Relaxed point defects in SrK2Ta2O7 (I4/mmm)

Each is one defect in a periodic cell, named by the atoms that it adds and removes. Nearby atoms may have rearranged, and its site needn't be the most stable one. Unless it was free, the lattice is the bulk crystal's, which may come from another functional.

O in place of one Ta atom (K18O64Sr9Ta17, charge -2, atomic moments summing to 0.9 μB), loosely relaxed in r2SCAN:
108
Lattice="11.937 0 0 0 11.937 0 5.9685 5.9685 10.8871" pbc="T T T"
Sr 5.94 2.031 0.002
Sr 1.959 5.97 0.002
Sr 5.939 9.91 0.002
O 3.959 11.93 0.009
Sr 10.109 1.901 0.085
Sr 10.097 10.029 0.073
O 8.268 11.937 0.085
Sr 1.795 1.834 0.162
Sr 1.794 10.097 0.156
O 12.006 5.973 1.798
O 11.891 9.775 1.844
O 6.039 11.941 1.815
O 4.023 1.993 1.889
O 8.056 1.98 1.944
O 11.91 2.161 1.872
O 5.975 3.921 1.91
O 2.013 4.013 1.887
O 9.928 4.111 1.925
O 4.047 5.969 1.941
O 7.855 5.967 1.872
O 9.925 7.819 1.931
O 2.013 7.939 1.899
O 5.977 8.005 1.896
O 4.043 9.942 1.9
O 8.051 9.955 1.946
O 2.076 11.924 1.991
Ta 3.962 3.97 2.098
Ta 7.955 3.993 2.084
Ta 11.926 3.99 2.135
Ta 7.953 7.94 2.083
Ta 11.924 7.946 2.132
Ta 3.964 7.966 2.099
Ta 3.898 11.935 2.124
Ta 7.883 11.936 2.125
O 10.116 11.946 2.105
O 11.399 11.903 2.742
O 7.928 7.922 3.95
O 3.946 3.948 3.959
O 7.936 4.017 3.951
O 11.945 4.042 4.006
O 11.941 7.915 4.004
O 3.957 7.985 3.96
O 4.06 11.94 3.99
O 7.94 11.936 3.98
K 13.795 10.032 4.092
O 11.395 11.943 4.089
K 13.787 13.836 4.093
K 5.944 5.968 4.159
K 9.934 5.973 4.229
K 13.937 5.97 4.216
K 9.855 9.8 4.212
K 5.946 9.917 4.212
K 5.944 13.957 4.208
K 9.86 14.081 4.215
K 3.982 3.966 6.658
K 7.971 4.003 6.686
K 11.953 3.971 6.708
K 7.97 7.931 6.685
K 3.99 7.97 6.662
K 11.951 7.962 6.708
K 4 11.935 6.68
K 7.985 11.937 6.684
O 6.016 5.965 6.813
K 11.909 11.934 6.775
O 13.866 5.971 6.948
O 9.962 9.922 6.93
O 5.999 9.97 6.897
O 13.907 9.962 6.921
O 5.994 13.909 6.894
O 9.971 13.949 6.931
O 13.901 13.908 6.922
O 10.055 5.969 6.964
Ta 5.974 5.966 8.718
Ta 9.956 5.968 8.83
Ta 13.952 5.969 8.796
O 15.924 5.964 8.812
Ta 5.982 9.941 8.769
Ta 9.937 9.936 8.8
Ta 13.944 9.94 8.791
Ta 5.981 13.929 8.765
Ta 9.938 13.937 8.8
Ta 13.942 13.932 8.792
O 8 5.966 8.902
O 5.988 7.968 8.876
O 15.92 9.944 8.939
O 5.978 11.938 8.923
O 9.962 11.937 8.944
O 15.92 13.936 8.935
O 5.992 15.905 8.886
O 10.004 7.96 9.006
O 13.923 7.954 8.993
O 7.974 9.955 8.973
O 11.951 9.964 8.974
O 13.951 11.937 8.995
O 7.974 13.918 8.963
O 11.95 13.904 8.988
O 10.009 15.913 8.999
O 13.914 15.92 8.992
O 11.988 5.973 9.14
O 5.948 5.976 10.666
O 5.948 9.971 10.826
O 5.952 13.896 10.824
O 13.921 9.936 10.886
O 9.995 9.996 10.883
Sr 11.918 11.934 10.879
Sr 15.97 11.935 10.88
O 9.978 13.884 10.883
O 13.936 13.942 10.886

O in place of one Ta atom (K18O64Sr9Ta17, charge -4, atomic moments summing to 0.8 μB), loosely relaxed in r2SCAN:
108
Lattice="11.937 0 0 0 11.937 0 5.9685 5.9685 10.8871" pbc="T T T"
Sr 5.963 1.945 0.011
O 3.987 3.981 0.004
O 7.946 3.977 0.003
Sr 1.939 5.968 0.007
Sr 5.965 5.969 0.028
Sr 9.992 5.969 0.007
O 3.987 7.956 0.002
O 7.945 7.958 0.004
Sr 5.965 9.993 0.009
Sr 1.813 1.806 0.16
Sr 10.116 1.823 0.15
Sr 1.825 10.124 0.151
Sr 10.118 10.136 0.157
O 11.931 2.16 1.803
O 11.928 5.97 1.809
O 11.941 9.776 1.781
O 2.145 11.928 1.841
O 5.965 11.939 1.799
O 9.785 11.957 1.828
O 4.037 2.007 1.912
O 7.881 2.013 1.916
O 2.004 4.045 1.904
O 5.963 4.026 1.912
O 9.922 4.037 1.91
O 4.012 5.969 1.906
O 7.923 5.97 1.898
O 2.009 7.895 1.905
O 5.967 7.918 1.912
O 9.927 7.9 1.907
O 4.044 9.927 1.913
O 7.896 9.931 1.914
Ta 3.968 3.971 2.095
Ta 7.958 3.976 2.094
Ta 11.933 3.976 2.113
Ta 3.974 7.961 2.093
Ta 7.966 7.965 2.094
Ta 11.939 7.965 2.109
Ta 3.969 11.933 2.123
Ta 7.962 11.94 2.119
O 11.908 11.889 3.403
O 3.965 3.975 3.961
O 7.966 3.979 3.962
O 11.93 4.02 3.987
O 11.943 7.929 3.984
O 3.961 7.968 3.961
O 7.965 7.959 3.961
O 4.025 11.931 3.995
O 7.908 11.941 3.992
K 5.966 5.97 4.147
K 13.821 10.039 4.099
K 10.091 10.08 4.087
K 10.047 13.834 4.083
K 13.753 13.773 4.055
K 9.948 5.975 4.184
K 13.924 5.964 4.188
K 5.972 9.94 4.187
K 5.96 13.932 4.188
O 11.925 11.963 4.775
K 11.94 3.948 6.674
K 3.958 3.961 6.654
K 7.967 3.969 6.659
K 3.963 7.971 6.66
K 7.968 7.969 6.656
K 11.931 7.986 6.676
K 3.953 11.943 6.677
K 7.978 11.934 6.675
O 5.955 5.967 6.798
O 9.975 5.969 6.885
O 13.907 5.968 6.89
O 5.965 9.955 6.883
O 13.917 9.954 6.946
O 5.966 13.916 6.884
O 9.949 13.919 6.945
O 9.944 9.947 6.951
O 13.922 13.922 6.952
K 11.931 11.936 7.117
Ta 5.963 5.967 8.708
O 7.966 5.963 8.847
Ta 9.94 5.968 8.765
Ta 13.924 5.969 8.769
Ta 5.964 9.944 8.764
Ta 9.922 9.926 8.817
Ta 13.94 9.929 8.815
Ta 5.964 13.929 8.765
Ta 9.925 13.945 8.813
Ta 13.941 13.946 8.817
O 11.935 5.97 8.904
O 15.901 5.963 8.878
O 5.956 7.967 8.868
O 5.971 11.935 8.868
O 5.958 15.904 8.874
O 9.965 15.916 8.948
O 9.959 7.954 8.955
O 13.912 7.957 8.951
O 11.933 9.942 9.005
O 7.952 9.952 8.958
O 15.912 9.963 8.95
O 9.935 11.935 9.01
O 13.924 11.936 9.013
O 7.955 13.919 8.95
O 11.934 13.924 9.006
O 15.914 13.906 8.956
O 13.908 15.917 8.955
O 5.983 5.974 10.65
O 9.984 5.963 10.817
O 13.871 5.97 10.82
O 5.958 10.022 10.812
O 5.97 13.839 10.808

K in place of one O atom (K19O62Sr9Ta18, charge +1), loosely relaxed in r2SCAN:
108
Lattice="11.937 0 0 0 11.937 0 5.9685 5.9685 10.8871" pbc="T T T"
O 0.037 0.136 0.036
Sr 1.961 1.994 0.008
Sr 9.975 1.985 0.007
O 11.897 3.843 0.037
O 5.954 4.042 1.817
O 7.967 5.966 1.847
O 3.97 9.95 1.847
O 5.982 11.875 1.818
O 4.054 1.983 1.873
O 7.882 1.996 1.874
O 1.99 3.882 1.924
O 9.948 3.921 1.935
O 12.072 5.949 1.858
O 3.916 5.99 1.865
O 9.946 7.874 1.857
O 1.991 8.043 1.852
O 5.969 7.96 1.878
O 8.021 9.927 1.866
O 11.804 9.967 1.858
O 1.989 11.996 1.934
O 9.947 12.035 1.926
Ta 3.951 3.999 2.06
Ta 7.896 3.996 2.059
Ta 11.888 3.979 2.105
Ta 3.978 7.965 2.071
Ta 7.959 7.951 2.072
Ta 11.937 7.957 2.064
Ta 4.04 11.92 2.059
Ta 7.985 11.918 2.061
Ta 11.984 11.936 2.104
O 4.039 4.024 3.919
O 7.888 4.024 3.918
O 7.954 7.95 3.923
O 3.98 7.966 3.922
O 11.938 7.958 3.924
O 4.049 11.893 3.918
O 7.898 11.892 3.92
O 11.897 3.975 3.976
O 11.976 11.939 3.976
K 2.349 13.919 4.037
K 9.587 13.935 4.04
K 5.953 5.99 4.194
K 9.906 5.984 4.188
K 13.942 5.982 4.176
K 5.983 9.925 4.195
K 9.932 9.936 4.178
K 13.967 9.934 4.19
K 5.968 13.927 4.195
K 11.939 13.924 5.505
K 4.008 4.002 6.65
K 4.014 7.961 6.649
K 7.922 7.958 6.648
K 7.927 4.008 6.653
K 11.938 7.958 6.652
K 4.01 11.908 6.653
K 7.927 11.914 6.652
K 11.937 4.399 6.782
K 11.932 11.512 6.783
O 5.962 5.944 6.928
O 9.907 6.042 6.926
O 13.979 6.034 6.929
O 9.893 9.88 6.931
O 13.966 9.874 6.927
O 5.975 9.973 6.929
O 5.969 13.927 6.936
O 9.811 13.931 6.86
O 14.064 13.92 6.859
Ta 9.94 13.927 8.723
Ta 13.935 13.926 8.722
Ta 5.97 5.972 8.776
Ta 9.925 5.99 8.789
Ta 13.954 5.986 8.792
Ta 5.966 9.945 8.777
Ta 9.919 9.929 8.794
Ta 13.949 9.927 8.79
Ta 5.969 13.928 8.79
O 11.937 13.926 8.781
O 5.967 7.958 8.904
O 9.964 11.936 8.913
O 13.907 11.931 8.923
O 9.965 15.922 8.922
O 13.908 15.917 8.913
O 7.949 5.947 8.975
O 15.931 5.946 9.007
O 11.938 6.002 8.964
O 9.915 7.961 9.029
O 13.959 7.954 9.026
O 11.935 9.913 8.964
O 7.942 9.968 9.01
O 15.924 9.969 8.975
O 5.969 11.932 9.03
O 7.959 13.931 8.997
O 15.915 13.922 8.994
O 5.969 15.921 9.03
Sr 11.924 11.961 10.844
O 9.999 13.924 10.818
O 13.878 13.929 10.819
Sr 11.95 15.893 10.844
Sr 11.937 7.958 10.872
O 9.929 9.991 10.865
O 13.96 9.968 10.863
Sr 7.97 11.962 10.865
Sr 15.884 11.95 10.85
O 5.966 13.926 10.878
Sr 7.99 15.905 10.851
Sr 15.905 15.891 10.866
O 9.914 17.882 10.863
O 13.945 17.864 10.865

K in place of one O atom (K19O62Sr9Ta18, charge +3), loosely relaxed in r2SCAN:
108
Lattice="11.937 0 0 0 11.937 0 5.9685 5.9685 10.8871" pbc="T T T"
O 0.015 3.781 0.017
O 0.015 8.154 0.017
O 3.843 11.937 0.006
O 11.866 11.938 0.016
O 8.163 11.938 0.071
O 5.966 3.962 1.847
O 7.938 5.969 1.799
O 11.982 5.968 1.757
O 5.966 7.977 1.847
O 5.989 11.938 1.841
Ta 11.946 11.937 1.828
O 3.978 1.985 1.872
O 2.005 3.956 1.858
O 9.96 4.015 1.902
O 3.985 5.969 1.86
O 9.96 7.923 1.902
O 2.004 7.982 1.858
O 3.978 9.952 1.872
O 8.008 1.991 1.951
O 8.008 9.946 1.951
O 11.923 1.931 2.149
Ta 3.993 3.983 2.072
Ta 7.935 4.001 2.061
Ta 11.972 4.004 2.067
Ta 7.935 7.936 2.062
Ta 11.971 7.931 2.067
Ta 3.992 7.954 2.073
O 11.923 10.006 2.148
O 1.927 11.937 2.089
Ta 4.015 11.937 2.092
Ta 7.977 11.937 2.148
O 10.031 11.937 2.315
O 3.987 3.984 3.92
O 7.896 4.078 3.918
O 11.998 4.079 3.925
O 7.897 7.861 3.918
O 11.997 7.856 3.925
O 3.986 7.953 3.92
O 4.009 11.936 3.941
O 7.837 11.938 4.011
K 9.902 2.537 4.138
K 9.904 9.403 4.141
K 5.937 5.97 4.166
K 9.945 5.968 4.204
K 13.977 5.967 4.23
K 5.96 9.912 4.223
K 14.032 9.856 4.177
K 5.959 13.961 4.223
K 14.035 14.017 4.177
K 10.074 11.937 5.146
K 3.972 3.973 6.638
K 3.972 7.966 6.639
K 7.948 3.979 6.655
K 11.986 4.012 6.671
K 11.985 7.927 6.673
K 7.949 7.961 6.656
K 3.996 11.937 6.658
O 5.966 5.968 6.821
K 7.708 11.939 6.819
O 9.983 5.969 6.929
O 9.987 9.986 6.858
O 13.954 9.953 6.921
O 9.987 13.889 6.857
O 13.953 13.921 6.92
O 13.922 5.969 6.959
O 5.932 9.951 6.957
K 12.172 11.937 6.996
O 5.93 13.924 6.957
Ta 5.972 5.968 8.637
Ta 9.966 9.949 8.739
Ta 9.966 13.926 8.739
Ta 9.957 5.969 8.776
Ta 13.951 5.968 8.799
Ta 5.968 9.926 8.805
Ta 13.95 9.933 8.782
Ta 5.967 13.947 8.805
Ta 13.95 13.941 8.782
O 7.944 5.967 8.942
O 15.947 5.967 8.934
O 5.985 7.928 8.932
O 9.961 7.964 8.94
O 7.971 9.956 8.941
O 11.952 9.956 8.941
O 9.973 11.937 8.923
O 7.971 13.916 8.94
O 11.951 13.916 8.94
O 5.985 15.945 8.933
O 9.961 15.909 8.939
O 13.935 7.953 8.99
O 15.925 9.945 9.015
O 13.941 11.937 8.998
O 15.925 13.927 9.016
O 13.934 15.921 8.99
O 11.952 5.968 9.093
O 5.983 11.937 9.092
Sr 8.058 8.024 10.814
O 9.95 9.951 10.83
Sr 8.035 11.937 10.849
O 9.949 13.922 10.83
Sr 8.058 15.849 10.815
Sr 11.946 7.979 10.878
Sr 15.853 8.028 10.854
O 13.929 9.901 10.87
Sr 11.924 11.937 10.854
Sr 15.886 11.937 10.877
O 13.928 13.973 10.87
Sr 15.853 15.846 10.854
Sr 11.945 15.896 10.877

K in place of one O atom (K19O62Sr9Ta18, charge +2, atomic moments summing to 0.5 μB), loosely relaxed in r2SCAN:
108
Lattice="11.937 0 0 0 11.937 0 5.9685 5.9685 10.8871" pbc="T T T"
O 11.935 7.958 0.009
O 11.948 0.214 0.058
O 11.926 3.765 0.058
O 5.962 4.043 1.826
O 5.974 11.875 1.826
O 4.055 1.985 1.876
O 7.882 1.995 1.877
O 1.981 3.845 1.922
O 9.966 3.893 1.931
O 12.009 5.944 1.868
O 3.899 5.98 1.869
O 7.997 5.973 1.854
O 9.956 7.905 1.864
O 1.982 8.013 1.861
O 5.969 7.96 1.881
O 3.941 9.944 1.854
O 8.039 9.937 1.869
O 11.867 9.972 1.869
O 1.971 12.024 1.931
O 9.956 12.073 1.922
Ta 3.975 3.992 2.056
Ta 7.917 3.998 2.056
Ta 11.923 4.033 2.076
Ta 3.982 7.96 2.074
Ta 7.956 7.956 2.075
Ta 11.937 7.958 2.064
Ta 4.019 11.919 2.056
Ta 7.961 11.925 2.057
Ta 11.95 11.883 2.075
O 11.933 3.925 3.941
O 4.031 4.015 3.913
O 7.9 4.022 3.914
O 3.984 7.962 3.921
O 7.951 7.954 3.922
O 11.937 7.957 3.921
O 4.036 11.895 3.914
O 7.904 11.9 3.914
O 11.941 11.99 3.941
K 2.333 13.914 4.052
K 9.602 13.938 4.053
K 5.957 5.983 4.203
K 9.89 5.986 4.205
K 13.971 5.987 4.2
K 5.976 9.931 4.204
K 9.903 9.929 4.202
K 13.983 9.93 4.207
K 5.967 13.926 4.207
K 11.936 13.925 5.543
K 4.008 4.001 6.65
K 4.015 7.961 6.645
K 7.922 7.957 6.645
K 7.926 4.005 6.654
K 11.938 7.959 6.656
K 4.012 11.912 6.654
K 7.929 11.916 6.652
K 11.938 4.413 6.767
K 11.934 11.5 6.769
O 5.961 5.933 6.93
O 9.903 6.039 6.928
O 13.975 6.038 6.93
O 9.898 9.877 6.93
O 13.971 9.878 6.929
O 5.975 9.983 6.931
O 5.969 13.927 6.95
O 9.801 13.931 6.861
O 14.073 13.92 6.861
Ta 9.942 13.927 8.718
Ta 13.932 13.927 8.717
Ta 5.968 5.976 8.77
Ta 9.923 5.987 8.788
Ta 13.952 5.986 8.79
Ta 5.968 9.941 8.771
Ta 9.921 9.93 8.79
Ta 13.95 9.929 8.789
Ta 5.969 13.927 8.799
O 11.937 13.926 8.778
O 5.967 7.958 8.882
O 9.967 11.935 8.91
O 13.905 11.933 8.92
O 9.968 15.919 8.92
O 13.904 15.918 8.91
O 7.945 5.945 8.99
O 15.928 5.944 9.009
O 11.936 5.997 8.96
O 9.916 7.959 9.029
O 13.957 7.956 9.028
O 11.937 9.917 8.96
O 7.945 9.969 9.01
O 15.928 9.97 8.991
O 7.959 13.927 9.002
O 15.915 13.926 9
O 5.968 11.928 9.061
O 5.968 15.925 9.061
Sr 8.002 11.973 10.834
Sr 11.93 11.959 10.833
Sr 15.856 11.966 10.827
O 9.997 13.919 10.825
O 13.879 13.934 10.824
Sr 8.018 15.888 10.828
Sr 11.945 15.895 10.833
Sr 15.872 15.88 10.835
Sr 7.966 7.954 10.861
Sr 11.937 7.958 10.863
Sr 15.908 7.962 10.86
O 9.929 9.99 10.867
O 13.96 9.976 10.866
O 9.913 17.875 10.866
O 13.944 17.864 10.867

Sr in place of one O atom (K18O62Sr10Ta18, charge +4), loosely relaxed in r2SCAN:
108
Lattice="11.937 0 0 0 11.937 0 5.9685 5.9685 10.8871" pbc="T T T"
O 3.888 0.001 0.001
O 0.039 3.816 0.002
O 0.038 8.122 0.002
O 11.71 11.937 0.06
O 8.274 11.938 0.16
O 12.003 5.968 1.748
O 5.976 3.933 1.847
O 2.024 3.963 1.836
O 4.017 5.969 1.806
O 7.934 5.969 1.796
O 2.024 7.976 1.835
O 5.975 8.007 1.847
O 3.984 1.982 1.869
O 9.97 4.034 1.882
O 9.97 7.904 1.882
O 3.983 9.957 1.87
O 6.026 11.938 1.878
Ta 11.932 11.937 1.863
O 8.075 1.979 2.001
Ta 11.99 4.013 2.049
Ta 11.989 7.924 2.048
O 8.074 9.958 2
O 11.929 1.95 2.096
Ta 4.003 3.987 2.064
Ta 7.944 4.005 2.061
Ta 7.944 7.932 2.06
Ta 4.003 7.95 2.064
O 11.932 9.988 2.098
O 1.919 11.939 2.061
Ta 4.014 11.937 2.09
Ta 7.978 11.937 2.167
O 10.119 11.936 2.686
O 3.99 4.008 3.903
O 7.911 4.082 3.916
O 12.027 4.083 3.909
O 3.989 7.93 3.902
O 7.912 7.855 3.915
O 12.026 7.852 3.908
O 3.994 11.937 3.935
K 9.96 2.588 4.103
K 9.961 9.35 4.104
O 7.809 11.936 4.089
K 5.953 5.971 4.175
K 9.96 5.967 4.201
K 13.981 5.968 4.228
K 14.05 9.839 4.175
K 5.944 9.893 4.224
K 5.946 13.979 4.223
K 14.051 14.035 4.174
Sr 9.812 11.933 5.227
K 3.971 3.994 6.627
K 7.943 3.979 6.65
K 3.972 7.944 6.627
K 11.983 4.006 6.666
K 11.983 7.931 6.667
K 7.944 7.962 6.651
K 3.984 11.938 6.655
O 6.002 5.969 6.843
O 9.961 10.129 6.808
O 9.959 13.742 6.806
O 9.982 5.969 6.925
O 13.972 9.93 6.921
K 7.533 11.938 6.907
K 12.228 11.935 6.948
O 13.97 13.945 6.921
O 13.889 5.968 6.961
O 5.899 9.908 6.96
O 5.898 13.967 6.96
Ta 5.97 5.969 8.655
Ta 9.957 9.961 8.738
Ta 9.956 13.913 8.737
Ta 9.958 5.968 8.769
Ta 13.953 5.968 8.786
Ta 5.95 9.913 8.811
Ta 13.946 9.927 8.781
Ta 13.945 13.947 8.781
Ta 5.949 13.961 8.81
O 15.936 5.967 8.888
O 9.954 7.977 8.87
O 7.968 9.963 8.908
O 11.942 9.958 8.892
O 7.967 13.91 8.907
O 11.941 13.914 8.89
O 9.953 15.897 8.869
O 7.944 5.967 9.002
O 5.987 7.922 8.971
O 13.92 7.943 9.013
O 15.916 9.931 9.033
O 9.967 11.937 8.966
O 13.94 11.937 8.99
O 15.915 13.941 9.033
O 13.92 15.93 9.015
O 5.986 15.952 8.97
O 11.954 5.968 9.12
O 5.958 11.937 9.061
Sr 8.053 8.025 10.815
Sr 15.866 8.04 10.848
O 9.962 9.918 10.792
Sr 8.016 11.938 10.837
Sr 11.939 11.937 10.843
O 9.962 13.957 10.791
Sr 8.052 15.85 10.815
Sr 15.866 15.834 10.848
Sr 11.933 7.991 10.868
O 13.901 9.891 10.869
Sr 15.896 11.937 10.873
O 13.899 13.983 10.868
Sr 11.932 15.885 10.866

Sr in place of one Ta atom (K18O63Sr10Ta17, charge -3), loosely relaxed in r2SCAN:
108
Lattice="11.937 0 0 0 11.937 0 5.9685 5.9685 10.8871" pbc="T T T"
Sr 1.924 1.93 0.03
Sr 5.968 1.949 0.01
Sr 10.007 1.924 0.03
O 3.965 3.97 0.009
O 7.966 3.968 0.01
Sr 1.949 5.969 0.009
Sr 5.965 5.967 0.039
Sr 9.985 5.967 0.008
O 3.964 7.965 0.009
O 7.967 7.967 0.009
Sr 1.923 10.007 0.03
Sr 5.966 9.987 0.009
Sr 10.007 10.01 0.03
O 11.933 2.193 1.665
O 11.934 9.745 1.667
O 2.191 11.937 1.658
O 9.745 11.936 1.666
O 4.042 2.006 1.917
O 7.894 2.006 1.918
O 2.005 4.044 1.919
O 5.966 4.016 1.905
O 9.929 4.051 1.918
O 4.016 5.968 1.908
O 7.914 5.968 1.905
O 11.939 5.969 1.893
O 2.004 7.894 1.919
O 5.966 7.92 1.903
O 9.928 7.889 1.917
O 4.045 9.93 1.916
O 7.89 9.93 1.917
O 5.968 11.939 1.9
Ta 3.973 3.974 2.109
Ta 7.961 3.974 2.109
Ta 11.935 3.999 2.113
Ta 11.934 7.939 2.115
Ta 3.973 7.963 2.109
Ta 7.96 7.961 2.108
Ta 3.996 11.937 2.111
Ta 7.939 11.936 2.114
Sr 11.938 11.938 2.385
O 3.978 3.978 3.973
O 7.956 3.978 3.973
O 11.935 3.973 3.98
O 3.978 7.959 3.973
O 7.955 7.957 3.972
O 11.935 7.964 3.981
O 3.965 11.936 3.978
O 7.967 11.937 3.981
K 5.966 5.968 4.181
K 9.941 5.968 4.194
K 13.928 5.968 4.193
K 5.966 9.945 4.192
K 5.966 13.927 4.192
K 10.013 10.014 4.301
K 13.857 10.015 4.302
K 10.015 13.859 4.3
K 13.856 13.86 4.301
O 11.935 11.935 4.617
K 3.99 3.991 6.676
K 7.942 3.992 6.677
K 11.935 3.96 6.681
K 3.991 7.944 6.677
K 7.943 7.945 6.678
K 11.934 7.975 6.682
K 3.957 11.937 6.68
K 7.974 11.936 6.682
O 5.967 5.967 6.867
O 9.927 5.967 6.884
O 13.941 5.967 6.883
O 5.965 9.932 6.883
O 5.965 13.941 6.883
O 9.914 9.913 6.962
O 13.956 9.914 6.963
K 11.933 11.935 6.991
O 9.914 13.959 6.962
O 13.955 13.957 6.962
Ta 5.966 5.968 8.778
Ta 9.953 5.967 8.761
O 11.935 5.966 8.794
Ta 13.915 5.967 8.76
Ta 9.933 9.935 8.818
Ta 13.935 9.934 8.819
Ta 5.965 9.955 8.76
O 5.964 11.936 8.799
Ta 5.965 13.917 8.76
Ta 9.932 13.937 8.818
Ta 13.935 13.937 8.818
O 7.975 5.967 8.933
O 15.895 5.967 8.929
O 5.966 7.976 8.928
O 5.966 15.896 8.929
O 9.943 7.953 8.974
O 13.924 7.953 8.973
O 7.952 9.945 8.971
O 11.934 9.935 9.009
O 15.917 9.943 8.973
O 9.935 11.936 9.006
O 13.933 11.935 9.008
O 7.951 13.924 8.971
O 11.934 13.935 9.009
O 15.916 13.926 8.973
O 9.942 15.918 8.974
O 13.925 15.918 8.973
O 5.963 5.968 10.707
O 10.133 5.969 10.813
O 13.744 5.967 10.814
O 5.968 10.126 10.813
O 5.967 13.749 10.813

Sr in place of one Ta atom (K18O63Sr10Ta17, charge -2, atomic moments summing to 0.9 μB), loosely relaxed in r2SCAN:
108
Lattice="11.937 0 0 0 11.937 0 5.9685 5.9685 10.8871" pbc="T T T"
Sr 1.94 1.943 0.027
Sr 5.967 1.95 0.007
Sr 9.992 1.94 0.028
O 3.961 3.964 0.002
O 7.97 3.964 0.002
Sr 1.949 5.969 0.006
Sr 5.966 5.967 0.026
Sr 9.985 5.967 0.005
O 3.96 7.97 0.002
O 7.971 7.972 0.002
Sr 1.939 9.993 0.027
Sr 5.966 9.986 0.005
Sr 9.992 9.994 0.028
O 11.935 2.185 1.683
O 11.935 9.752 1.685
O 2.183 11.937 1.678
O 9.751 11.937 1.684
O 4.035 2.007 1.921
O 7.899 2.007 1.921
O 2.005 4.037 1.923
O 5.966 4.016 1.894
O 9.928 4.039 1.921
O 4.015 5.968 1.895
O 7.917 5.968 1.893
O 11.937 5.968 1.92
O 2.005 7.901 1.922
O 5.966 7.921 1.892
O 9.928 7.898 1.922
O 4.036 9.93 1.92
O 7.898 9.929 1.922
O 5.967 11.938 1.924
Ta 3.979 3.98 2.102
Ta 7.955 3.98 2.101
Ta 11.935 4 2.114
Ta 11.935 7.937 2.115
Ta 3.978 7.956 2.101
Ta 7.954 7.955 2.101
Ta 3.997 11.936 2.113
Ta 7.936 11.936 2.115
Sr 11.936 11.937 2.323
O 11.934 3.942 3.984
O 3.985 3.986 3.967
O 7.949 3.986 3.967
O 7.947 7.95 3.967
O 3.985 7.951 3.967
O 11.936 7.994 3.985
O 3.936 11.936 3.983
O 7.994 11.937 3.985
K 5.965 5.967 4.205
K 9.939 5.968 4.198
K 13.93 5.967 4.198
K 5.965 9.942 4.197
K 5.965 13.93 4.198
K 9.907 9.908 4.259
K 13.963 9.908 4.263
K 9.908 13.965 4.262
K 13.963 13.966 4.263
O 11.936 11.936 4.585
K 3.993 3.995 6.693
K 7.939 3.996 6.693
K 11.935 3.983 6.689
K 3.995 7.941 6.693
K 7.939 7.941 6.693
K 11.935 7.955 6.69
K 3.979 11.938 6.688
K 7.954 11.937 6.69
O 5.965 5.968 6.915
O 9.904 5.967 6.889
O 13.966 5.968 6.889
O 5.965 9.907 6.888
O 9.946 9.947 6.941
O 13.923 9.948 6.942
O 9.947 13.926 6.942
O 13.922 13.925 6.942
O 5.966 13.966 6.889
K 11.933 11.935 6.98
Ta 5.966 5.968 8.813
Ta 9.951 5.968 8.764
O 11.935 5.967 8.789
Ta 13.918 5.968 8.764
Ta 9.933 9.935 8.807
Ta 13.935 9.935 8.808
Ta 5.966 9.953 8.764
O 5.965 11.936 8.791
Ta 5.966 13.92 8.764
Ta 9.933 13.937 8.808
Ta 13.935 13.937 8.808
O 7.973 5.966 8.971
O 15.896 5.966 8.97
O 5.966 7.975 8.969
O 9.945 7.958 8.96
O 13.922 7.958 8.961
O 7.956 9.947 8.959
O 11.934 9.946 9.001
O 15.912 9.946 8.961
O 9.945 11.936 9
O 13.922 11.936 9.001
O 7.956 13.923 8.96
O 11.934 13.924 9.002
O 15.912 13.923 8.96
O 5.965 15.897 8.969
O 9.945 15.914 8.961
O 13.922 15.914 8.961
O 5.964 5.967 10.77
O 10.139 5.969 10.82
O 13.733 5.967 10.821
O 5.968 10.137 10.82
O 5.966 13.737 10.82
